Relaxed surfaces of GaS4Li5 (P3121)

Miller indices refer to the conventional cell with roughly a = 7.9 Å, c = 18.7 Å. A slab's termination, or an adsorbate's site, needn't be the most stable one. Unless it was free, the lattice is the bulk crystal's, which may come from another functional.

A (0001) slab (6 Ga, 30 Li and 24 S atoms), relaxed in r2SCAN with the first 32 atoms held:
60
Lattice="7.8723 0 0 -3.9361 6.8176 0 0 0 32.8475" pbc="T T F"
S 0.106 2.229 11.731
S 1.946 5.693 11.69
S -1.978 5.825 11.714
S 3.815 2.235 11.755
Li 1.944 3.471 12.918
Li 0.097 0 13.292
Li 3.827 0 13.292
Li 5.88 3.346 13.667
S -0.121 4.582 14.83
S 1.958 0.993 14.871
S 5.882 1.125 14.895
S 4.042 4.588 14.854
Li 0.038 2.257 15.497
Li 3.866 2.264 15.517
Li 1.957 5.631 15.484
Ga -1.969 5.678 15.643
Ga 5.902 1.134 17.205
Li 0.028 4.48 17.331
Li 1.936 1.161 17.351
Li 3.899 4.51 17.364
S -0.119 2.192 17.976
S 4.029 2.186 18.017
S -1.967 5.657 17.952
S 1.953 5.795 17.993
Li -0.042 6.766 19.18
Li -0.049 0.084 19.555
Li -1.914 3.314 19.555
Li 2.034 3.419 19.93
S 1.878 1.206 21.117
S 6.033 1.199 21.134
S 0.028 4.422 21.092
S 3.957 4.532 21.158
Li 3.896 0.057 7.744
Li 1.97 3.382 7.735
S 0.116 4.637 8.543
S 5.833 1.028 8.606
S 1.976 1.169 8.641
S 3.786 4.574 8.583
Li -0.133 2.255 9.177
Li -2.074 5.613 9.166
Li 4.013 2.347 9.339
Ga 2.015 5.727 9.373
Ga 1.968 1.142 10.958
Li -0.059 4.56 11.045
Li 5.882 1.176 11.11
Li 3.961 4.557 11.084
Li 3.99 2.229 21.772
Li -1.929 5.691 21.767
Li 1.979 5.727 21.765
Ga 0.002 2.27 21.891
Li 5.844 1.088 23.535
Ga 3.892 4.503 23.477
Li 2.119 1.176 23.669
Li 0.118 4.644 23.662
S 0.017 2.276 24.208
S 4.021 2.397 24.275
S -2.074 5.607 24.274
S 2.131 5.67 24.268
Li 0.019 0.049 25.099
Li -1.906 3.385 25.107

A (0001) slab (12 Ga, 60 Li and 48 S atoms), relaxed in r2SCAN:
120
Lattice="7.8723 0 0 0 13.6351 0 0 0 32.8475" pbc="T T F"
Li 5.883 3.374 7.657
Li 3.953 13.563 7.715
Li 7.847 13.561 7.734
Li 1.951 10.055 7.753
Li 1.957 5.647 8.446
S 1.968 0.919 8.522
S 5.896 1.048 8.54
S 4.064 4.533 8.505
S 7.718 4.538 8.463
S 5.887 7.858 8.583
S 0.139 11.377 8.597
S 3.793 11.369 8.566
S 1.934 7.958 8.73
Li 0.126 2.35 9.224
Ga 5.898 5.744 9.215
Li 3.8 2.342 9.258
Li 4.001 8.944 9.266
Li 7.758 8.958 9.286
Li 5.896 12.246 9.312
Ga 1.978 12.44 9.46
Ga 5.916 1.119 10.936
Li 0.061 4.558 10.905
Li 3.853 4.59 10.955
Ga 1.959 7.872 10.992
Li 5.861 7.935 11.034
Li 1.947 1.15 11.149
Li 3.954 11.23 11.196
Li 7.868 11.259 11.206
S 7.759 2.203 11.625
S 5.898 5.618 11.606
S 4.048 2.18 11.668
S 1.984 12.481 11.723
S 5.904 12.603 11.697
S 1.942 5.748 11.842
S 0.078 8.965 11.818
S 3.815 8.961 11.772
Li 7.746 6.681 12.893
Li 3.967 0.002 12.975
Li 5.977 3.48 13.164
Li 7.831 0.093 13.324
Li 3.876 6.843 13.3
Li 2.015 10.001 13.361
Li 1.986 3.62 13.637
Li 6.015 10.09 13.664
S 1.851 1.241 14.772
S 6 1.194 14.808
S 3.995 11.212 14.802
S 7.854 4.445 14.856
S 3.928 4.563 14.944
S 2.12 8.014 14.936
S 5.837 7.988 14.929
S 0.046 11.324 14.858
Li 2.04 12.516 15.424
Li 3.953 2.244 15.471
Li 1.927 5.743 15.549
Li 5.921 12.512 15.45
Ga 7.839 2.28 15.597
Li 5.924 5.689 15.558
Li 0.061 9.014 15.554
Ga 3.968 9.081 15.677
Ga 0.032 11.372 17.171
Li 1.988 1.128 17.289
Li 5.864 1.074 17.299
Ga 3.903 4.538 17.251
Li 3.997 11.439 17.294
Li 0.017 4.574 17.376
Li 1.985 7.941 17.397
Li 5.976 7.937 17.423
S 7.864 2.255 17.904
S 6.056 12.439 17.912
S 1.901 12.465 17.918
S 3.918 2.372 17.992
S 2.064 5.624 18.039
S 3.982 9.129 17.99
S 0.059 9.241 18.046
S 5.787 5.576 18.076
Li 5.923 3.197 19.211
Li 2.079 10.363 19.184
Li 3.895 6.725 19.524
Li 5.951 10.452 19.486
Li 7.813 13.61 19.547
Li 2.041 3.337 19.683
Li 0.031 6.816 19.872
Li 3.809 0.136 19.954
S 5.878 1.069 21.006
S 4.014 11.488 21.029
S 5.92 7.972 21.125
S 7.751 11.491 21.075
S 1.962 1.2 21.241
S 0.112 4.637 21.18
S 3.823 4.615 21.222
S 1.968 7.85 21.151
Li 3.932 9.194 21.642
Li 5.883 5.667 21.698
Li 0.018 9.223 21.651
Li 1.924 12.518 21.813
Li 7.79 2.228 21.892
Li 3.997 2.259 21.943
Ga 1.98 5.699 21.911
Ga 5.895 12.581 21.855
Ga 5.914 8.013 23.387
Li 1.959 8.207 23.535
Ga 1.962 1.073 23.633
Li 4.063 4.468 23.624
Li 7.737 4.475 23.59
Li 0.065 11.509 23.582
Li 3.821 11.494 23.561
S 5.87 12.494 24.118
S 0.128 2.284 24.342
S 1.959 5.77 24.307
S 5.904 5.899 24.326
S 4.075 9.076 24.25
S 7.729 9.084 24.282
S 1.951 12.595 24.265
Li 5.893 1.171 24.402
S 3.782 2.28 24.384
Li 0.017 6.89 25.132
Li 3.911 6.891 25.114
Li 5.887 10.398 25.095
Li 1.947 3.443 25.191

A (0001) slab (6 Ga, 30 Li and 24 S atoms), relaxed in r2SCAN:
60
Lattice="7.8723 0 0 -3.9361 6.8176 0 0 0 31.2854" pbc="T T F"
Li 6.092 1.146 7.128
Li 0.087 4.382 7.133
Li 1.999 1.119 7.25
S 2.073 5.623 7.575
Ga 3.961 4.532 7.702
S 4.053 2.319 7.779
S -1.951 5.559 7.778
S 0.106 2.213 7.905
Li -1.674 3.245 9.053
Li -0.053 0.297 9.444
Li 1.69 3.309 9.441
Li 3.882 0.053 9.658
S 0.064 4.642 10.939
S 3.781 4.641 10.868
S 5.86 1.038 10.963
S 1.939 1.173 11.009
Li -2.035 5.664 11.548
Li -0.072 2.324 11.634
Li 3.934 2.356 11.57
Ga 1.95 5.689 11.705
Ga 1.949 1.144 13.31
Li -0.083 4.569 13.427
Li 3.963 4.56 13.412
Li 5.87 1.185 13.456
S 1.948 5.69 14.021
S 0.086 2.237 14.103
S 3.8 2.244 14.1
S -2.001 5.823 14.059
Li 1.944 3.486 15.272
Li 0.073 0 15.643
Li 3.805 0 15.643
Li 5.88 3.331 16.014
S 1.935 0.994 17.227
S -0.136 4.573 17.186
S 4.022 4.581 17.182
S 5.884 1.128 17.265
Li 1.934 5.633 17.829
Li 3.854 2.249 17.859
Li 0.027 2.257 17.874
Ga -1.988 5.674 17.975
Ga 5.886 1.129 19.581
Li 1.902 1.154 19.738
Li -0.002 4.462 19.716
Li 3.864 4.494 19.652
S 4 2.176 20.346
S -1.997 5.645 20.276
S 1.924 5.779 20.323
S -0.155 2.177 20.417
Li -0.054 6.764 21.628
Li 5.626 3.509 21.844
Li 3.883 6.52 21.842
Li 2.263 3.572 22.233
S 4.042 4.605 23.38
S 1.986 1.258 23.507
S 0.116 4.499 23.506
Ga 0.025 2.286 23.583
S 6.009 1.194 23.71
Li -1.937 5.699 24.035
Li 4.023 2.436 24.153
Li 2.156 5.671 24.158

A (10-11) slab (12 Ga, 60 Li and 48 S atoms), relaxed in r2SCAN with the first 46 atoms held:
120
Lattice="7.8723 0 0 3.9361 19.9862 0 0 0 27.6189" pbc="T T F"
Li 3.979 7.026 11.417
Ga 7.875 7.164 11.406
Li 5.97 10.873 11.555
Li 9.895 11.261 11.584
Li 3.974 15.437 11.975
Li 7.802 15.415 11.975
S 1.878 6.059 12.14
S 3.964 9.438 12.101
S 6.033 6.073 12.153
S 7.893 9.339 12.182
Ga 1.967 0.113 12.478
Li 9.829 19.934 12.468
Li 3.894 3.809 12.662
Li 7.824 4.208 12.662
Li 2.017 8.389 13.076
Li 5.899 8.368 13.096
S 5.889 2.362 13.17
S 4.042 18.986 13.233
S 7.751 18.961 13.231
S 1.969 2.276 13.286
Li 3.964 12.954 13.439
Li 7.835 12.913 13.456
Li 9.817 16.785 13.623
Li 5.88 17.447 13.996
Li 3.964 1.291 14.18
Li 7.835 1.332 14.163
S 9.842 11.969 14.333
S 5.889 11.883 14.449
S 7.978 15.245 14.386
S 3.815 15.27 14.388
Li 2.017 5.856 14.543
Li 5.899 5.877 14.523
Li 7.824 10.037 14.957
Li 3.894 10.436 14.957
Ga 9.839 14.132 15.141
Li 5.893 14.298 15.151
S 7.893 4.906 15.437
S 3.964 4.807 15.518
S 1.878 8.186 15.479
S 6.033 8.173 15.466
Li 3.866 18.816 15.644
Li 7.91 18.795 15.644
Li 2.023 2.984 16.034
Li 5.97 3.372 16.064
Ga 7.875 7.081 16.213
Li 3.979 7.219 16.202
Li 3.875 15.201 7.248
Li 7.898 15.267 7.186
S 5.908 14.199 7.915
S 9.794 14.152 8.045
S 4.078 17.471 7.983
S 7.705 17.504 7.976
Li 5.882 18.934 8.056
Li 1.952 8.225 8.239
Li 5.991 8.192 8.33
Li 3.909 12.285 8.715
Li 7.794 12.608 8.674
Li 9.819 16.727 8.727
Ga 5.904 16.351 8.765
S 3.956 7.24 9
S 2.121 10.483 8.954
S 5.813 10.491 9.034
S 7.927 7.096 9.12
Li 3.899 1.247 9.393
Li 7.828 1.191 9.366
Li 2.1 5.617 9.744
Li 5.949 5.252 9.788
Ga 3.933 9.426 9.801
Li 7.943 9.579 9.797
S 7.709 3.452 10.045
S 5.854 0.216 10.086
S 4.032 3.51 10.129
S 1.941 0.174 10.163
Li 5.872 14.039 10.336
Ga 9.823 14.223 10.319
Li 3.96 18.173 10.56
Li 7.84 18.198 10.557
Ga 5.896 2.389 10.885
Li 1.904 2.608 10.887
S 5.895 16.424 11.047
S 3.797 13.133 11.081
S 7.969 13.087 11.078
S 9.815 16.394 11.116
S 3.797 1.112 16.538
S 7.969 1.158 16.541
S 5.879 17.837 16.503
S 9.831 17.807 16.572
Li 9.776 11.637 16.732
Ga 5.896 11.857 16.734
Li 3.904 16.033 17.062
Li 7.896 16.059 17.059
Ga 1.95 0.022 17.3
Li 5.872 0.207 17.283
S 4.032 10.736 17.49
S 5.854 14.029 17.532
S 9.813 14.071 17.456
S 7.709 10.793 17.574
Li 7.943 4.666 17.821
Ga 3.933 4.82 17.818
Li 5.949 8.993 17.831
Li 2.1 8.628 17.875
Li 3.899 12.998 18.226
Li 7.828 13.054 18.253
S 7.927 7.149 18.499
S 5.813 3.754 18.585
S 3.956 7.006 18.619
S 2.121 3.762 18.665
Li 7.794 1.638 18.945
Li 3.909 1.961 18.904
Li 5.883 17.504 18.891
Ga 9.84 17.881 18.854
Li 5.991 6.054 19.289
Li 1.952 6.02 19.379
S 1.922 0.093 19.574
Li 9.818 15.298 19.563
S 3.768 16.728 19.643
S 8.014 16.76 19.635
S 5.908 0.046 19.704
Li 3.962 18.964 20.433
Li 7.811 19.03 20.37

A (10-12) slab (12 Ga, 60 Li and 48 S atoms), relaxed in r2SCAN with the first 46 atoms held:
120
Lattice="7.8723 0 0 0 23.2139 0 0 0 26.1588" pbc="T T F"
Li 7.83 3.264 11.062
S 5.905 1.619 11.238
S 1.953 1.733 11.151
Li 3.888 3.648 11.172
S 2.097 5.58 11.197
S 5.814 5.571 11.181
Li 1.936 13.773 11.635
Ga 5.902 13.907 11.699
Li 0.028 0.425 11.826
Li 3.899 0.469 11.821
Li 2.034 10.359 11.948
S 3.957 8.712 12.127
S 0.028 8.829 12.076
Li 5.959 10.724 12.083
S 4.029 12.631 12.074
S 7.753 12.661 12.103
Li 0.038 20.849 12.548
Li 3.866 20.869 12.554
Li 1.963 7.526 12.737
Li 5.953 7.552 12.724
S 5.882 15.781 13.048
S 1.958 15.878 12.956
Li 0.097 17.739 13.079
Li 3.827 17.739 13.079
S 5.882 19.697 13.11
S 1.958 19.6 13.203
Li 1.963 4.738 13.422
Li 5.953 4.713 13.435
Li 0.038 14.63 13.611
Li 3.866 14.609 13.605
S 3.957 3.553 14.032
Li 5.959 1.54 14.075
S 0.028 3.435 14.082
S 4.029 22.847 14.085
S 7.753 22.817 14.056
Li 2.034 1.906 14.211
Li 0.028 11.84 14.333
Li 3.899 11.795 14.338
Ga 5.902 21.571 14.46
Li 1.936 21.706 14.524
S 5.905 10.646 14.92
S 2.097 6.684 14.962
S 5.814 6.694 14.977
Li 3.888 8.617 14.987
S 1.953 10.531 15.008
Li 7.83 9 15.097
Li 3.955 1.717 7.065
Li 7.789 1.739 7.121
S 1.936 0.478 7.535
S 5.88 0.327 7.615
Li 0.03 22.271 7.925
Li 3.858 22.286 7.942
Li 5.899 8.734 8.02
Li 2.063 8.703 8.106
S 3.773 3.606 8.389
S 0.095 3.615 8.491
S 3.989 7.392 8.546
S 0.04 7.556 8.478
Li 2.001 5.607 8.723
Li 6.034 5.95 8.802
Ga 1.965 2.43 8.98
Li 7.816 15.729 9
Li 4.009 15.828 8.963
Li 5.837 2.63 9.063
S 6.067 10.688 9.3
S 2.003 14.675 9.348
S 1.873 10.697 9.391
S 5.88 14.493 9.466
Li 7.803 12.492 9.633
Li 3.868 12.892 9.677
Ga 0.005 9.462 9.879
Li 4.009 9.649 9.925
Li 1.948 22.879 9.91
Ga 5.899 22.991 9.905
S 4.044 21.685 10.216
S 7.738 21.66 10.199
S 0.122 17.771 10.268
S 3.828 17.813 10.283
Li 1.952 19.262 10.731
Li 5.835 19.658 10.674
Li 0.046 6.752 10.783
Ga 3.945 6.865 10.79
Ga 1.981 16.483 10.784
Li 5.905 16.642 10.865
Li 5.883 18.731 15.319
Ga 3.947 5.442 15.404
Ga 1.97 18.903 15.424
Li 0.025 5.6 15.53
Li 5.878 15.355 15.567
S 4.031 13.796 15.814
S 7.768 13.83 15.825
S 3.794 17.648 15.818
S 0.117 17.692 15.823
Li 1.904 15.831 15.981
Li 4.019 2.66 16.262
Ga 0.025 2.786 16.314
Ga 5.903 12.535 16.397
Li 3.817 22.648 16.547
Li 1.959 12.664 16.572
S 5.866 20.967 16.647
Li 7.834 22.982 16.597
S 1.904 1.498 16.697
S 6.065 1.531 16.778
S 1.98 20.799 16.759
Ga 1.964 9.823 17.232
Li 5.864 9.787 17.159
Li 3.986 19.614 17.187
Li 7.803 19.699 17.154
Li 5.763 6.864 17.441
Li 2.003 6.859 17.491
S 3.991 4.809 17.584
S 0.079 8.502 17.56
S 0.069 4.601 17.693
S 3.835 8.552 17.654
Li 2.086 3.522 18.072
Li 5.908 3.551 18.107
S 5.901 11.819 18.485
S 1.933 11.552 18.641
Li 3.989 10.643 18.988
Li 7.777 10.579 18.961

A (11-21) slab (18 Ga, 90 Li and 72 S atoms), relaxed in r2SCAN with the first 82 atoms held:
180
Lattice="13.6351 0 0 6.8176 19.1954 0 0 0 27.7212" pbc="T T F"
Li 15.943 9.732 11.26
Li 9.155 9.751 11.33
Li 10.132 1.036 11.542
Li 3.419 1.4 11.63
Li 4.554 11.547 11.606
S 1.206 2.594 11.721
Li 11.378 11.544 11.716
S 9.053 12.229 11.697
S 8.017 2.566 11.939
Li 5.722 3.205 11.936
S 15.864 12.159 11.914
Li 12.514 3.181 11.986
Li 6.818 13.732 12.024
Li 13.635 13.689 12.226
Li 7.913 5.02 12.316
S 18.217 15.239 12.328
Li 14.756 5.022 12.372
S 12.429 5.666 12.364
Li 9.081 15.901 12.518
S 5.618 5.604 12.576
S 11.406 15.216 12.555
Li 15.892 15.859 12.62
Li 10.216 6.796 12.761
Li 3.503 7.165 12.827
Li 11.328 17.702 12.929
Li 18.115 17.656 12.986
S 15.827 18.318 12.975
S 7.84 8.708 13.078
S 14.796 8.745 13.103
Li 12.474 9.34 13.193
S 9.004 18.315 13.191
Li 13.583 0.285 13.297
Ga 5.684 9.477 13.253
Li 6.902 0.653 13.368
Ga 14.775 11.006 13.575
Li 8.004 11.163 13.597
S 5.693 11.741 13.707
S 12.642 11.762 13.724
S 11.239 2.142 13.758
S 4.532 2.208 13.764
Li 2.216 2.811 13.913
Ga 9.091 2.943 13.9
Li 17.106 12.944 13.957
Li 10.164 13.678 14.111
Ga 4.544 4.472 14.221
Li 11.419 4.587 14.285
S 9.104 5.2 14.391
S 2.396 5.262 14.412
S 7.943 14.879 14.364
S 14.628 14.853 14.371
Li 5.631 15.453 14.495
Ga 12.496 15.606 14.538
Li 6.733 6.783 14.652
Li 13.687 7.148 14.735
S 4.625 8.343 14.907
Ga 7.951 17.135 14.857
Li 14.796 17.284 14.858
S 12.474 17.866 15.014
S 19.43 17.91 15.006
S 11.449 8.259 15.105
Li 9.125 8.925 15.112
Li 15.973 8.944 15.183
Li 3.314 0.229 15.395
Li 10.237 0.593 15.483
Li 11.371 10.74 15.459
S 15.87 11.422 15.55
S 8.024 1.787 15.573
Li 4.561 10.737 15.568
S 1.199 1.759 15.792
Li 5.696 2.374 15.839
Li 12.539 2.398 15.788
S 9.047 11.352 15.767
Li 13.635 12.925 15.877
Li 6.818 12.882 16.079
Li 7.939 4.214 16.224
Li 14.731 4.213 16.169
S 5.611 4.859 16.217
S 11.4 14.432 16.18
S 12.436 4.797 16.428
S 18.224 14.409 16.407
Li 15.899 15.093 16.371
Li 9.074 15.052 16.472
S 11.351 9.903 7.441
Li 9.093 10.547 7.518
Li 13.146 8.404 7.655
Li 11.183 12.274 7.787
S 8.894 12.916 8.039
S 14.769 3.206 8.094
Li 12.542 3.987 8.076
Li 14.633 5.567 8.558
S 12.371 6.333 8.586
Li 6.808 14.409 8.649
S 18.248 16.102 8.689
Li 15.926 16.798 8.709
Li 10.296 8.02 9.147
S 14.542 9.577 9.221
Li 17.938 18.485 9.172
S 7.894 9.519 9.256
S 15.642 19.149 9.294
Li 5.61 10.159 9.43
Ga 12.405 10.336 9.415
Ga 7.884 11.792 9.739
Li 6.461 1.133 9.754
Li 13.542 1.945 9.77
S 5.739 12.516 9.812
S 12.42 12.619 9.804
S 4.495 2.884 9.921
S 11.332 3.038 9.885
Ga 2.329 3.633 9.941
Li 14.67 11.883 9.859
Li 9.086 3.648 10.123
Li 10.08 13.646 10.083
Li 17.097 14.615 10.292
Ga 11.368 5.31 10.366
S 2.311 5.897 10.446
Li 4.532 5.231 10.505
S 9.209 6.041 10.496
S 7.838 15.722 10.477
S 14.787 15.684 10.464
Ga 19.32 16.418 10.653
Li 13.629 7.638 10.761
Li 12.536 16.253 10.763
Li 6.962 7.977 10.969
Ga 14.749 17.963 10.995
S 11.407 9.148 11.1
Li 7.96 17.999 11.067
S 19.335 18.725 11.088
S 12.55 18.604 11.152
S 4.641 9.026 11.279
Li 3.316 5.914 16.535
Li 10.227 6.31 16.7
Li 18.162 16.865 16.746
Li 11.311 16.81 16.815
S 9.045 17.521 16.82
S 7.964 7.929 16.954
S 14.637 7.915 16.996
Li 5.72 8.579 16.985
S 15.804 17.586 17.025
Ga 12.47 8.634 17.128
Li 13.424 18.61 17.12
Li 14.718 10.303 17.321
Li 6.993 19.04 17.285
Ga 7.92 10.189 17.413
S 4.548 1.403 17.603
S 5.774 10.894 17.605
S 12.463 10.904 17.624
S 11.348 1.318 17.699
Ga 2.364 2.11 17.726
Li 9.083 2.111 17.706
Li 10.109 12.053 17.781
Li 17.101 13.048 18.042
Ga 11.414 3.606 18.096
Li 4.654 3.742 18.06
S 2.381 4.386 18.246
Li 12.551 14.794 18.241
S 9.298 4.402 18.316
S 7.873 14.118 18.283
S 14.801 14.172 18.33
Li 13.565 5.922 18.354
Ga 5.723 14.819 18.387
Li 7.974 16.478 18.66
Ga 14.753 16.474 18.81
S 12.544 17.104 18.848
S 19.36 17.099 18.842
S 11.471 7.599 18.911
Li 9.165 8.236 18.925
Li 17.16 18.192 18.967
Li 10.564 18.909 19.003
Li 11.237 9.936 19.41
S 8.945 10.598 19.409
Li 6.828 12.185 19.422
S 1.465 0.955 19.451
Li 12.799 1.579 19.596
Li 10.773 5.516 19.88
Li 1.192 3.34 19.981
S 12.543 3.963 20.039
S 18.329 13.706 20.071
Li 16.066 14.506 20.313
Li 18.172 16.066 20.617
S 15.948 16.887 20.653
